Relaxed surfaces of Mo5O14F2 (Cm)

Miller indices refer to the conventional cell with roughly a = 5.4 Å, b = 36.8 Å, c = 3.7 Å, beta = 133.4°. A slab's termination, or an adsorbate's site, needn't be the most stable one. Unless it was free, the lattice is the bulk crystal's, which may come from another functional.

A (010) slab (2 F, 5 Mo and 14 O atoms), relaxed in r2SCAN+rVV10:
21
Lattice="3.7191 0 0 -0.0118 3.9293 0 0 0 31.6932" pbc="T T F"
O 0.248 1.894 7.279
Mo 0.248 2.071 8.935
O 0.242 3.804 9.145
O 2.107 1.772 9.45
O 0.247 1.744 11.271
O 2.101 3.644 11.57
Mo 2.105 1.443 11.783
O 2.107 1.621 13.442
F 0.256 3.573 14.039
O 0.133 1.669 15.847
O 2.009 3.597 15.847
Mo -0.005 3.905 15.847
F 0.256 3.573 17.655
O 2.107 1.621 18.251
Mo 2.105 1.443 19.91
O 2.101 3.644 20.123
O 0.247 1.744 20.423
O 2.107 1.772 22.243
O 0.242 3.804 22.548
Mo 0.248 2.071 22.759
O 0.248 1.894 24.415
